Relaxed crystal structures

WMn3Si4 (R3), relaxed in r2SCAN:
{"group": "R3", "cell": {"a": 6.599, "c": 8.187}, "sites": [["W", "3a", 0, 0, 0.138], ["Mn", "9b", 0.3524, 0.4313, 0.2905], ["Si", "3a", 0, 0, 0.8418], ["Si", "9b", 0.9629, 0.2248, 0.389]]}

Mn4GeSi (P2/m), relaxed in r2SCAN:
{"group": "P2/m", "cell": {"a": 2.866, "b": 3.671, "c": 7.74, "beta": 93.28}, "sites": [["Mn", "2m", 0.0017, 0, 0.6586], ["Mn", "2n", 0.4929, 0.5, 0.8305], ["Ge", "1a", 0, 0, 0], ["Si", "1h", 0.5, 0.5, 0.5]]}
